Relaxed crystal structures

CuAlTeSe (I212121), relaxed in r2SCAN+D4:
{"group": "I2_12_12_1", "cell": {"a": 5.809, "b": 5.808, "c": 11.451}, "sites": [["Cu", "4c", 0, 0.25, 0.3634], ["Al", "4c", 0, 0.25, 0.8659], ["Se", "4a", 0.2547, 0, 0.25], ["Te", "4b", 0.25, 0.5096, 0]]}

Al2TeSe (P-3m1), relaxed in r2SCAN+D4:
{"group": "P-3m1", "cell": {"a": 3.918, "c": 17.008}, "sites": [["Al", "2d", "1/3", "2/3", 0.1619], ["Al", "2d", "1/3", "2/3", 0.3127], ["Se", "2d", "1/3", "2/3", 0.9003], ["Te", "2d", "1/3", "2/3", 0.6085]]}

GaAlTeSe (Fmmm), relaxed in r2SCAN+D4:
{"group": "Fmmm", "cell": {"a": 11.339, "b": 11.549, "c": 6.531}, "sites": [["Ga", "8f", 0.25, 0.25, 0.25], ["Al", "8i", 0, 0, 0.2329], ["Se", "8g", 0.1641, 0, 0], ["Te", "8h", 0, 0.3287, 0]]}

Th2CTeSe (P3m1), relaxed in r2SCAN+D4:
{"group": "P3m1", "cell": {"a": 4.08, "c": 9.924}, "sites": [["C", "1a", 0, 0, 0], ["Th", "1b", "1/3", "2/3", 0.1471], ["Th", "1c", "2/3", "1/3", 0.8466], ["Te", "1c", "2/3", "1/3", 0.3499], ["Se", "1b", "1/3", "2/3", 0.6818]]}

Zn4Te3Se (P-43m), relaxed in r2SCAN+D4:
{"group": "P-43m", "cell": {"a": 5.981}, "sites": [["Zn", "4e", 0.2407, 0.2407, 0.2407], ["Se", "1a", 0, 0, 0], ["Te", "3c", 0, 0.5, 0.5]]}

Al2TeSe (P21/m), relaxed in r2SCAN+D4:
{"group": "P2_1/m", "cell": {"a": 6.802, "b": 3.938, "c": 8.537, "beta": 90.48}, "sites": [["Al", "2e", 0.237, 0.25, 0.6539], ["Al", "2e", 0.7693, 0.75, 0.6452], ["Te", "2e", 0.5891, 0.25, 0.7937], ["Se", "2e", 0.0869, 0.75, 0.7841]]}

Cu3TaTe4 (P-43m), relaxed in r2SCAN+D4:
{"group": "P-43m", "cell": {"a": 5.919}, "sites": [["Ta", "1a", 0, 0, 0], ["Cu", "3d", 0.5, 0, 0], ["Te", "4e", 0.2583, 0.2583, 0.2583]]}

Cu3TaTe2Se2 (Cmm2), relaxed in r2SCAN+D4:
{"group": "Cmm2", "cell": {"a": 8.094, "b": 8.283, "c": 5.755}, "sites": [["Ta", "2a", 0, 0, 0], ["Cu", "2a", 0, 0, 0.5051], ["Cu", "4c", 0.25, 0.25, 0.9938], ["Te", "4d", 0.2679, 0, 0.264], ["Se", "4e", 0, 0.2403, 0.7549]]}
